Relaxed structures: amorphous SiO2/HfO2 with an oxide layer of 50% Bi and 50% Ta

Each slab has the added oxide between SiO2 below and HfO2 above. Learned potentials melted, quenched and relaxed it. DFT then relaxed only its middle, for up to 12 steps.

A slab (Bi4Hf24O112Si24Ta4), relaxed in r2SCAN:
168
Lattice="10.5 0 0 0 10.5 0 0 0 30" pbc="T T F"
O 3.287 2.171 5.449
O 3.533 9.895 5.393
O 1.272 0.677 5.482
O 3.229 7.18 5.743
O 9.991 2.781 5.836
Si 2.821 0.724 5.996
O 2.45 4.68 5.96
O 5.011 3.895 6.137
O 9.232 0.253 6.185
Si 0.002 1.269 6.243
O 7.404 2.807 6.293
Si 3.462 3.5 6.356
Si 3.416 8.642 6.424
Si 2.376 6.126 6.654
Si 8.826 3.444 6.764
O 0.836 6.633 6.816
O 8.62 5.064 6.863
Si 6.089 3.212 7.14
O 1.993 8.897 7.22
O 7.237 9.408 7.311
O 4.726 8.61 7.357
Si 8.752 9.887 7.485
O 3.221 0.674 7.602
O 6.768 6.92 7.557
Si 0.744 7.982 7.746
O 9.786 8.64 7.657
O 0.48 1.343 7.803
O 5.498 1.942 7.962
O 3.233 3.182 7.955
Si 7.53 5.58 7.979
Si 6.188 8.374 7.975
O 6.457 4.384 8.191
O 3.021 6.167 8.169
O 9.069 2.975 8.306
Si 3.953 1.817 8.504
O 8.807 0.345 8.804
Si 9.789 1.639 8.863
O 1.033 7.552 9.279
O 8.193 5.678 9.511
Si 2.558 7.026 9.482
O 6.06 8.792 9.526
O 3.427 8.349 9.729
O 3.955 1.389 10.031
O 10.34 1.721 10.367
Si 4.807 8.566 10.537
O 1.103 3.942 10.795
O 2.562 6.138 10.812
O 3.708 3.718 11.011
Si 8.442 5.341 11.109
O 5.118 7.112 11.147
Si 3.632 2.135 11.434
Si 2.437 4.646 11.351
Si 0.708 2.511 11.467
O 8.427 3.725 11.521
O 9.778 6.085 11.642
O 4.609 9.687 11.647
O 2.095 1.755 11.828
O 7.258 5.94 12.048
Si 5.912 6.681 12.456
O 4.629 1.868 12.649
Bi 0.272 7.614 12.649
O 9.396 9.199 12.555
O 10.414 2.761 12.847
O 8.428 1.189 12.864
Si 8.78 2.828 12.88
Bi 5.799 0.177 13.04
O 2.377 4.739 12.977
O 4.967 5.53 13.123
O 6.146 7.893 13.481
Si 9.047 10.334 13.659
Si 3.544 5.412 13.871
O 8.112 3.437 14.197
O 2.961 6.864 14.301
O 7.843 9.813 14.64
O 10.272 0.121 14.677
O 10.351 7.07 14.659
O 5.098 10.017 15.084
O 3.947 4.502 15.154
Bi 6.628 4.647 15.177
Hf 6.502 8.454 15.414
O 7.72 6.725 15.599
O 3.866 1.752 15.923
O 5.026 7.217 16.077
Ta 3.152 7.145 16.211
Bi 2.544 3.365 16.292
O 9.684 4.843 16.26
Ta 9.464 6.818 16.278
O 2.193 8.66 16.508
O 9.856 2.127 16.608
O 2.035 5.665 16.644
Hf 9.895 0.092 16.651
O 6.671 1.48 16.657
Ta 4.995 0.607 16.779
O 9.372 8.627 16.801
Si 9.864 3.589 17.226
O 6.678 4.397 17.205
O 6.422 9.423 17.259
O 3.821 10.091 18.112
O 0.778 10.493 18.066
O 0.676 3.845 18.182
O 3.398 3.988 18.185
O 8.883 6.49 18.272
O 8.632 0.184 18.391
O 3.398 7.116 18.356
O 5.008 1.771 18.516
O 8.748 3.542 18.454
O 0.857 7.174 18.466
Hf 7.213 1.935 18.581
Hf 1.98 8.922 18.624
Hf 1.963 5.454 18.774
O 6.433 7.249 18.768
Hf 7.222 5.285 18.936
Ta 7.085 9.083 19.049
O 6.523 0.352 19.679
O 6.491 3.377 19.703
Hf 4.495 3.575 19.884
Hf 4.471 0.203 19.976
Hf 10.037 0.267 19.996
Hf 4.644 7.14 19.986
Hf 9.928 7.065 19.973
Hf 10.045 3.496 20.14
O 5.574 5.423 20.13
O 0.486 8.954 20.133
O 0.635 1.872 20.165
O 0.54 5.339 20.257
O 8.476 8.714 20.334
O 5.636 8.884 20.324
O 8.593 1.873 20.444
O 3.179 5.374 20.421
O 3.154 8.967 20.373
O 3.481 1.891 20.535
O 8.51 5.375 20.526
O 4.414 0.129 22.117
O 9.666 0.119 22.131
O 4.415 3.626 22.118
O 9.668 3.621 22.134
O 4.416 7.128 22.114
O 9.667 7.123 22.135
O 1.887 0.123 22.313
O 7.14 0.132 22.324
O 1.89 3.626 22.316
O 7.141 3.629 22.323
O 1.887 7.126 22.311
O 7.144 7.131 22.323
Hf 3.007 1.875 22.599
Hf 8.258 1.879 22.618
Hf 3.006 5.378 22.598
Hf 8.258 5.379 22.619
Hf 3.006 8.876 22.596
Hf 8.258 8.881 22.617
Hf 0.425 0.121 23.711
Hf 5.666 0.131 23.706
Hf 0.427 3.622 23.713
Hf 5.668 3.63 23.706
Hf 0.426 7.124 23.713
Hf 5.668 7.13 23.703
O 1.577 1.872 24.13
O 4.377 1.882 24.074
O 6.818 1.882 24.141
O 9.635 1.873 24.087
O 1.573 5.377 24.131
O 4.375 5.383 24.072
O 6.815 5.381 24.135
O 9.63 5.371 24.091
O 1.575 8.87 24.131
O 4.375 8.88 24.07
O 6.815 8.882 24.136
O 9.631 8.879 24.09

A slab (Bi4Hf24O112Si24Ta4), relaxed in r2SCAN:
168
Lattice="10.5 0 0 0 10.5 0 0 0 30" pbc="T T F"
O 6.418 1.572 5.426
O 4.098 6.416 5.428
O 6.151 4.342 5.452
O 1.29 6.825 5.472
O 8.534 3.008 5.599
O 9.166 7.465 5.572
O 7.341 9.453 5.733
O 0.769 2.7 5.998
Si 6.956 3.012 5.996
O 6.619 6.899 6.004
O 4.811 10.078 5.992
O 10.021 4.987 6.061
Si 5.498 5.743 6.06
Si 6.309 0.128 6.186
Si 10.364 6.546 6.202
Si 2.75 7.057 6.167
Si 7.791 7.989 6.286
Si 9.867 3.431 6.407
O 2.774 8.665 6.397
O 2.642 0.963 6.457
Si 3.431 10.082 6.82
Si 2.055 2.389 6.955
O 3.116 3.634 6.975
O 6.863 2.955 7.629
O 5.06 5.32 7.566
O 2.64 6.227 7.56
O 6.517 0.387 7.771
O 10.346 6.828 7.813
Si 3.524 4.917 7.919
O 8.091 8.083 7.894
O 9.66 3.035 7.982
O 3.594 10.123 8.427
O 1.585 2.335 8.513
Si 6.589 1.735 8.656
Si 9.029 7.041 8.733
O 8.13 5.674 8.907
Si 0.155 2.587 9.168
O 3.36 4.608 9.447
O 10.22 1.116 9.596
O 5.25 1.994 9.562
O 7.68 1.305 9.799
Si 3.001 9.818 9.923
O 9.73 7.67 10.029
O 1.45 9.3 10.1
O 5.879 4.894 10.373
Si 7.406 5.455 10.398
O 0.078 3.546 10.478
O 3.978 8.647 10.529
Si 9.009 0.864 10.616
O 3.149 0.778 10.652
Si 4.295 4.776 10.74
Si 0.081 8.763 10.847
Si 4.353 1.845 10.913
O 7.349 6.952 11.013
O 9.495 9.93 11.176
O 8.279 4.448 11.325
O 3.982 3.35 11.451
O 3.737 6.091 11.491
Si 9.538 3.502 11.76
Si 4.028 7.663 11.831
O 9.039 1.918 11.876
O 0.448 8.021 12.236
O 7.198 9.428 12.205
O 5.043 1.28 12.274
Si 7.003 7.835 12.33
O 5.423 7.61 12.609
O 2.951 8.284 12.841
O 10.158 3.842 13.199
Si 1.509 7.911 13.445
O 7.858 7.311 13.591
Si 4.606 1.664 13.802
Bi 7.327 0.009 13.99
O 5.827 2.716 14.245
O 1.583 6.498 14.213
O 3.206 2.248 14.308
O 4.895 0.234 14.529
O 1.135 9.029 14.571
Bi 0.114 2.389 14.742
O 9.17 9.924 14.935
O 7.343 5.315 15.098
O 6.493 8.906 15.136
O 8.637 2.645 15.55
Ta 7.019 3.55 15.45
Ta 7.465 7.255 15.502
O 3.805 8.101 15.805
Bi 2.67 6.386 16.01
Ta 10.439 9.107 16.017
Ta 4.699 9.722 16.221
O 1.156 3.347 16.314
O 9.06 7.677 16.346
O 3.273 0.363 16.618
Bi 3.211 2.49 16.572
O 0.499 0.178 16.83
O 6.222 7.084 16.875
O 1.184 7.634 16.926
O 6.102 0.256 16.957
O 6.039 3.605 16.957
O 4.658 9.049 18.439
O 2.012 5.435 18.537
O 2.033 2.09 18.551
O 4.717 2.041 18.735
O 10.008 2.096 18.716
O 7.279 5.445 18.733
O 9.999 5.442 18.66
O 4.752 5.485 18.727
O 7.264 8.996 18.749
O 10.231 8.995 18.679
Hf 0.678 0.443 18.84
O 7.259 2.039 18.778
Hf 0.789 3.774 18.949
Hf 0.696 7.083 18.86
Hf 6.179 7.18 18.902
Hf 6.194 0.307 18.957
Hf 6.102 3.762 19.052
O 2.344 0.057 19.967
O 2.342 7.456 19.991
Hf 3.414 5.516 20.141
Hf 3.414 1.992 20.188
Hf 8.664 5.48 20.234
Hf 3.641 9.014 20.195
Hf 8.714 8.99 20.192
Hf 8.659 2.027 20.251
O 2.279 3.755 20.385
O 7.604 7.24 20.447
O 7.63 0.241 20.483
O 4.85 0.236 20.642
O 10.132 0.288 20.62
O 7.549 3.76 20.565
O 10.117 7.221 20.635
O 4.856 7.3 20.613
O 4.783 3.754 20.671
O 10.116 3.78 20.656
O 3.702 2.011 22.319
O 8.952 2.011 22.322
O 3.702 5.513 22.32
O 8.952 5.512 22.322
O 3.703 9.011 22.319
O 8.952 9.009 22.321
O 0.979 2.008 22.522
O 6.231 2.01 22.517
O 0.98 5.508 22.52
O 6.231 5.509 22.516
O 0.981 9.008 22.519
O 6.23 9.011 22.516
Hf 5.119 0.261 22.804
Hf 10.369 0.256 22.806
Hf 5.119 3.761 22.802
Hf 10.368 3.757 22.808
Hf 5.118 7.26 22.802
Hf 10.368 7.257 22.807
Hf 2.455 2.007 23.907
Hf 7.704 2.009 23.907
Hf 2.456 5.507 23.907
Hf 7.705 5.509 23.907
Hf 2.457 9.006 23.906
Hf 7.704 9.009 23.906
O 1.31 0.257 24.332
O 3.752 0.259 24.276
O 6.559 0.26 24.329
O 9.001 0.258 24.279
O 1.31 3.758 24.334
O 3.751 3.76 24.275
O 6.559 3.761 24.33
O 9 3.761 24.28
O 1.312 7.257 24.331
O 3.752 7.26 24.278
O 6.56 7.26 24.328
O 9.001 7.26 24.281

A slab (Bi4Hf24O112Si24Ta4), relaxed in r2SCAN:
168
Lattice="10.5 0 0 0 10.5 0 0 0 30" pbc="T T F"
O 5.259 4.156 5.423
O 2.559 4.74 5.353
O 4.433 6.752 5.367
O 10.474 4.151 5.69
Si 4.066 5.213 5.801
O 2.59 8.597 5.799
O 5.955 1.586 5.907
O 5.133 9.379 5.862
O 7.864 3.404 6.1
O 10.284 9.016 6.078
Si 4.122 8.143 6.206
Si 6.244 3.152 6.287
Si 1.242 4.993 6.304
O 0.971 6.608 6.336
O 7.634 10.082 6.364
Si 6.064 0.06 6.521
Si 1.165 8.214 6.507
Si 9.262 3.897 6.765
Si 8.955 9.348 7.003
O 3.843 5.244 7.4
O 9.126 5.378 7.407
O 8.441 7.936 7.577
O 5.896 3.523 7.833
O 4.256 7.725 7.804
O 1.379 4.453 7.856
O 5.434 0.229 8.021
O 9.848 2.943 7.979
O 1.408 8.662 8.04
O 6.817 6.023 8.18
O 9.446 10.3 8.217
Si 8.358 6.497 8.257
Si 3.867 6.323 8.594
Si 6.134 4.733 8.894
Si 0.545 3.571 8.954
O 2.536 6.684 9.406
O 1.813 2.587 9.475
Si 1.841 8.16 9.501
Si 5.637 0.318 9.601
O 4.829 5.461 9.586
Si 8.811 0.394 9.688
O 7.218 0.832 9.697
O 8.748 6.505 9.814
O 4.38 1.276 10.12
O 9.772 1.603 10.203
O 7.095 4.397 10.166
O 10.485 4.426 10.174
O 5.676 9.284 10.195
O 2.821 9.148 10.343
O 0.514 7.977 10.388
Si 2.964 2.116 10.569
Si 7.798 5.713 10.875
O 8.943 9.89 11.02
O 6.632 6.761 11.255
O 3.453 3.393 11.427
Si 5.911 8.228 11.42
O 2.107 1.186 11.629
Si 10.338 4.796 11.726
Si 3.203 8.937 11.941
O 8.765 5.113 12.019
Si 0.52 7.613 11.971
O 4.429 7.825 11.954
Bi 0.053 1.189 12.143
O 0.763 6.026 12.16
O 6.915 8.982 12.413
O 9.544 7.927 12.514
Si 8.516 9.194 12.497
O 0.37 3.502 12.57
O 1.791 8.415 12.616
O 3.83 10.164 12.736
Bi 4.735 4.394 12.762
O 8.859 10.096 13.766
Hf 3.321 1.188 13.937
O 3.483 5.63 13.851
O 1.476 1.944 14.216
O 4.458 2.819 14.162
Si 0.649 3.327 14.256
O 9.651 3.092 14.697
O 7.71 7.752 14.666
O 6.955 2.87 14.941
O 1.306 4.6 14.891
Si 2.69 5.409 15.299
Bi 5.608 7.471 15.299
O 3.563 0.261 15.532
Ta 8.311 9.21 15.668
O 6.356 9.821 15.72
O 6.09 5.49 15.775
O 2.224 6.836 15.886
Ta 8.438 2.481 16.056
Hf 5.477 3.637 16.111
O 8.493 0.693 16.167
O 3.585 4.472 16.241
O 10.041 8.838 16.218
Hf 4.914 10.377 16.972
O 4.646 8.316 17.189
O 4.649 2.103 17.276
O 7.559 8.11 17.291
O 9.936 2.774 17.418
O 7.19 3.091 17.441
Bi 0.812 7.442 17.411
O 2.134 8.814 18.359
O 6.277 0.3 18.57
O 8.662 5.921 18.68
O 5.555 6.012 18.747
O 2.374 6.243 18.731
O 3.891 0.019 18.789
O 9.105 0.775 18.928
O 1.785 1.574 18.881
Ta 7.253 7.217 18.88
Hf 3.829 7.662 18.979
Hf 3.791 2.143 19.1
Ta 10.48 2.237 19.141
Hf 7.292 1.913 19.161
O 5.725 8.292 19.716
O 5.711 2.998 19.8
O 0.523 3.978 19.768
O 8.739 3.109 20.003
O 3.397 3.886 19.987
O 8.215 8.381 20.001
Hf 2.047 10.123 20.123
O 0.396 9.066 20.307
Hf 5.317 4.905 20.401
Hf 9.142 5.047 20.387
Hf 1.977 5.274 20.385
Hf 5.336 10.109 20.385
Hf 9.215 9.988 20.498
O 3.523 8.893 20.641
O 7.201 5.853 20.823
O 7.181 0.719 20.904
O 0.234 1.102 20.87
O 3.788 1.08 20.905
O 0.212 6.209 20.925
O 3.815 6.248 20.885
O 1.988 5.009 22.541
O 5.489 5.009 22.542
O 8.99 5.009 22.54
O 1.989 10.258 22.543
O 5.488 10.259 22.543
O 8.991 10.258 22.543
O 1.989 2.284 22.735
O 5.489 2.284 22.737
O 8.986 2.284 22.735
O 1.988 7.536 22.733
O 5.489 7.535 22.736
O 8.988 7.535 22.735
Hf 0.237 1.169 23.025
Hf 3.738 1.169 23.026
Hf 7.238 1.17 23.026
Hf 0.238 6.419 23.023
Hf 3.738 6.42 23.024
Hf 7.238 6.42 23.024
Hf 1.989 3.755 24.124
Hf 5.489 3.756 24.125
Hf 8.988 3.756 24.125
Hf 1.989 9.005 24.125
Hf 5.489 9.006 24.126
Hf 8.99 9.005 24.126
O 0.238 2.608 24.548
O 0.237 5.05 24.498
O 3.737 5.05 24.498
O 7.24 5.049 24.498
O 0.239 7.857 24.549
O 3.738 7.857 24.55
O 0.239 10.3 24.5
O 3.738 10.299 24.501
O 7.238 10.298 24.5
O 3.739 2.608 24.551
O 7.238 2.607 24.553
O 7.239 7.857 24.552

A slab (Bi4Hf24O112Si24Ta4), relaxed in r2SCAN:
168
Lattice="10.5 0 0 0 10.5 0 0 0 30" pbc="T T F"
O 8.712 0.802 5.446
O 3.571 0.845 5.613
O 0.924 1.578 5.56
O 3.072 6.178 5.601
O 9.361 3.34 5.688
O 2.744 3.464 5.701
O 6.132 10.405 5.844
O 8.337 8.736 5.887
Si 9.87 1.815 6.025
O 0.664 5.128 6.009
Si 2.43 1.911 6.13
O 8.807 6.131 6.097
O 4.128 8.732 6.071
Si 2.249 4.91 6.25
Si 7.721 10.218 6.189
Si 9.651 4.77 6.431
Si 4.583 10.281 6.371
Si 3.612 7.319 6.658
Si 8.448 7.494 6.927
O 4.711 6.505 7.536
O 9.931 1.533 7.629
O 7.008 7.413 7.621
O 2.352 7.602 7.667
O 2.51 1.845 7.757
O 7.852 10.403 7.802
O 2.392 4.998 7.875
O 4.439 0.126 7.973
O 9.295 4.494 8.004
O 9.434 7.773 8.205
O 7.606 2.42 8.298
O 6.715 4.896 8.386
Si 6.062 6.389 8.396
Si 8.604 1.15 8.483
Si 2.115 6.365 8.706
Si 3.667 1.329 8.775
Si 7.96 3.932 8.756
O 4.771 2.489 9.151
O 0.681 6.44 9.448
Si 9.87 7.346 9.675
O 5.717 7.045 9.849
O 8.896 0.692 10.003
O 3.104 6.549 9.993
O 3.244 0.552 10.14
O 8.113 4.014 10.386
O 4.969 4.775 10.422
O 8.708 6.539 10.436
Si 4.501 3.271 10.547
O 10.093 8.738 10.469
O 2.875 3.306 10.638
Si 4.531 6.296 10.678
O 0.804 0.483 10.882
Si 9.882 10.264 10.914
Si 2.306 0.343 11.438
Si 8.255 5.317 11.403
O 5.201 2.616 11.834
O 0.549 3.167 11.907
Si 2.121 3.091 12.046
O 2.486 9.374 12.114
O 6.883 5.68 12.167
Bi 6.721 1.272 12.255
O 4.541 6.626 12.274
O 9.232 10.302 12.404
O 2.583 1.558 12.503
O 9.275 5.049 12.579
O 2.629 4.33 12.999
O 1.639 6.952 13.195
O 8.016 2.522 13.332
Si 5.764 6.072 13.253
Si 1.969 8.547 13.449
Hf 9.852 3.384 13.467
Si 1.947 5.515 13.911
O 0.571 9.235 13.946
Si 10.022 10.476 13.864
O 0.139 1.443 13.962
O 5.347 4.747 14.141
O 6.249 0.902 14.271
O 6.162 7.235 14.295
O 0.617 4.753 14.529
O 3.084 8.754 14.579
Bi 5.15 9.097 14.759
O 8.863 10.344 15.001
O 2.982 5.807 15.117
Hf 7.9 1.577 15.328
O 9.293 3.179 15.551
Ta 4.292 4.492 15.704
O 2.457 3.486 15.98
Bi 2.744 1.403 16.337
O 4.794 2.729 16.312
Hf 0.463 3.903 16.48
Bi 8.965 7.628 16.459
O 4.709 9.189 16.836
O 5.089 5.543 16.953
O 10.406 9.026 17.047
O 7.118 1.698 17.069
O 0.094 5.773 17.067
O 7.383 8.983 17.084
O 0.745 1.86 17.152
Ta 5.918 8.808 18.217
O 3.62 1.269 18.278
Hf 5.631 2.197 18.268
O 6.74 4.061 18.495
O 6.828 6.946 18.451
O 1.412 3.964 18.577
O 9.324 7.37 18.645
O 9.507 3.747 18.703
O 9.257 0.338 18.828
O 4.271 3.935 18.754
O 4.476 7.343 18.833
O 5.973 0.159 18.889
Ta 10.464 9.182 18.905
Ta 5.486 5.507 18.971
Hf 0.153 2.025 19.09
Hf 0.274 5.679 19.088
O 1.293 7.725 19.238
O 1.325 10.442 19.243
Hf 3.074 0.57 20.148
O 6.861 2.127 20.077
Hf 2.828 3.829 20.146
Hf 8.031 3.792 20.117
Hf 7.758 0.33 20.189
Hf 7.978 7.23 20.203
Hf 3.011 7.317 20.216
O 6.882 8.906 20.173
O 1.66 2.135 20.398
O 1.783 5.599 20.431
O 6.818 5.53 20.491
O 4.24 5.593 20.619
O 9.402 5.607 20.621
O 9.446 8.992 20.63
O 3.759 9.187 20.628
O 4.184 2.148 20.703
O 9.311 2.095 20.705
O 2.949 0.359 22.317
O 8.202 0.353 22.315
O 2.95 3.846 22.308
O 8.204 3.864 22.307
O 2.955 7.335 22.313
O 8.207 7.364 22.306
O 0.228 0.355 22.521
O 5.474 0.356 22.511
O 0.227 3.857 22.509
O 5.479 3.855 22.495
O 0.234 7.358 22.506
O 5.48 7.352 22.497
Hf 4.358 2.107 22.797
Hf 9.615 2.107 22.799
Hf 4.359 5.602 22.791
Hf 9.614 5.61 22.793
Hf 4.366 9.101 22.795
Hf 9.615 9.105 22.804
Hf 1.699 0.353 23.905
Hf 6.946 0.357 23.895
Hf 1.699 3.853 23.896
Hf 6.943 3.859 23.887
Hf 1.698 7.349 23.898
Hf 6.948 7.355 23.887
O 0.548 2.108 24.33
O 2.989 2.106 24.273
O 5.796 2.112 24.32
O 8.235 2.114 24.261
O 0.545 5.608 24.325
O 2.988 5.593 24.267
O 5.794 5.606 24.317
O 8.235 5.614 24.258
O 0.55 9.1 24.335
O 2.99 9.097 24.261
O 5.799 9.103 24.319
O 8.238 9.106 24.271

A slab (Bi4Hf24O112Si24Ta4), relaxed in r2SCAN:
168
Lattice="10.5 0 0 0 10.5 0 0 0 30" pbc="T T F"
O 4.519 5.859 5.334
O 4.384 8.617 5.436
O 6.736 7.377 5.473
O 4.951 3.143 5.668
O 8.844 5.83 5.811
O 5.227 0.574 5.87
Si 5.155 7.275 5.857
O 8.979 3.137 6.01
O 2.621 10.382 6.123
O 0.638 4.596 6.268
Si 4.517 4.554 6.325
Si 4.161 9.939 6.342
Si 8.043 7.101 6.408
O 8.569 0.456 6.516
Si 9.541 4.578 6.527
O 9.036 8.365 6.47
O 1.422 2.11 6.578
Si 5.426 1.963 6.685
Si 8.461 1.982 7.032
O 3.075 4.313 7.018
Si 1.624 3.633 7.132
Si 1.598 0.597 7.158
O 6.899 2.22 7.251
Si 9.264 9.726 7.306
O 5.689 4.797 7.432
O 0.322 10.137 7.351
O 5.017 7.252 7.483
O 7.51 6.721 7.905
O 4.508 1.939 8.039
O 4.37 9.854 7.982
O 9.303 4.631 8.16
Si 6.006 6.187 8.204
O 9.339 2.092 8.413
O 2.257 0.732 8.637
O 1.1 3.578 8.685
Si 3.866 0.668 8.823
O 8.564 9.489 8.774
Si 10.008 3.449 9.045
O 5.941 6.111 9.798
O 9.878 7.322 9.96
Si 9.069 8.771 10.14
O 4.301 0.78 10.329
O 9.568 3.632 10.571
O 1.621 5.709 10.824
O 10.214 9.609 10.899
Si 0.348 6.708 11.081
O 7.835 8.669 11.146
Si 5.681 5.941 11.388
O 4.13 6.509 11.485
O 1.53 7.867 11.692
Si 3.701 1.222 11.753
O 2.662 2.462 11.848
Bi 7.696 3.116 11.933
O 5.97 4.44 11.853
Si 2.608 6.527 11.862
O 0.381 1.24 12.087
O 2.818 10.376 12.153
Ta 0.991 9.95 12.257
O 10.035 6.19 12.363
O 6.523 6.901 12.384
O 5.005 1.545 12.586
Si 7.313 8.281 12.645
Si 1.324 2.385 12.792
O 0.691 3.852 12.887
O 6.244 9.438 13.086
Si 10.062 4.901 13.361
O 2.498 6.178 13.428
O 8.608 4.277 13.486
O 7.288 1.786 13.739
O 8.455 8.231 13.778
Ta 5.919 0.551 13.996
O 0.807 9.601 14.045
O 1.578 1.731 14.222
O 4.182 0.542 14.849
O 0.297 5.444 14.805
Si 1.976 5.611 14.822
O 2.684 4.184 15.104
Hf 2.116 0.25 15.459
Bi 8.996 9.331 15.567
O 6.609 0.203 15.805
Bi 5.82 4.119 15.957
O 5.907 6.168 16.137
O 2.188 6.57 16.092
O 3.5 9.133 16.399
O 8.492 5.934 16.526
O 2.596 1.833 16.559
Si 2.532 3.419 16.558
O 10.285 7.958 16.609
O 0.773 10.276 16.842
O 7.478 8.367 16.854
Si 7.181 6.755 16.98
Bi 4.966 0.232 17.13
Hf 10.415 5.984 17.059
O 4.003 3.805 17.276
O 1.221 4.055 17.302
O 7.002 3.817 17.606
Ta 2.954 7.726 17.607
O 1.327 6.895 18.479
Hf 0.299 9.108 18.452
O 6.802 6.782 18.581
O 4.209 6.864 18.558
O 9.005 10.212 18.622
O 9.813 5.053 18.719
O 2.357 9.112 18.786
O 5.826 9.698 18.845
O 5.717 1.979 19.035
O 9.346 7.673 19.034
O 2.215 2.045 19.137
O 9.087 2.54 19.177
Hf 7.609 8.786 19.152
Hf 3.952 3.2 19.346
Ta 7.315 3.374 19.429
Hf 0.63 3.573 19.451
O 2.556 4.578 19.712
O 5.428 4.447 19.901
Hf 5.689 6.358 20.314
O 0.445 10.226 20.254
Hf 9.219 0.871 20.433
O 7.755 4.879 20.448
Hf 9.341 6.21 20.452
Hf 2.078 6.365 20.521
Hf 2.253 0.627 20.585
Hf 5.674 0.558 20.581
O 3.935 10.143 20.721
O 7.546 10.14 20.724
O 0.443 4.965 20.887
O 7.381 7.477 20.901
O 3.986 2.15 21.044
O 7.342 2.15 20.983
O 0.409 2.171 20.992
O 3.933 7.119 21.016
O 0.482 7.49 21.014
O 2.199 0.988 22.645
O 5.691 0.986 22.646
O 9.186 0.985 22.647
O 2.196 6.244 22.62
O 5.689 6.239 22.625
O 9.187 6.24 22.621
O 2.196 3.514 22.83
O 5.691 3.512 22.841
O 9.192 3.511 22.836
O 2.198 8.771 22.819
O 5.7 8.769 22.822
O 9.196 8.769 22.819
Hf 0.444 2.399 23.128
Hf 3.943 2.396 23.133
Hf 7.441 2.398 23.134
Hf 0.446 7.654 23.099
Hf 3.947 7.652 23.1
Hf 7.446 7.651 23.103
Hf 2.195 4.992 24.209
Hf 5.691 4.992 24.216
Hf 9.193 4.992 24.211
Hf 2.199 10.23 24.223
Hf 5.698 10.23 24.226
Hf 9.196 10.229 24.224
O 0.445 1.025 24.598
O 3.945 1.024 24.607
O 7.441 1.026 24.608
O 0.445 3.844 24.645
O 0.443 6.284 24.57
O 3.941 6.284 24.578
O 7.441 6.284 24.579
O 0.448 9.082 24.637
O 3.949 9.08 24.637
O 7.45 9.081 24.642
O 3.94 3.842 24.653
O 7.443 3.844 24.651
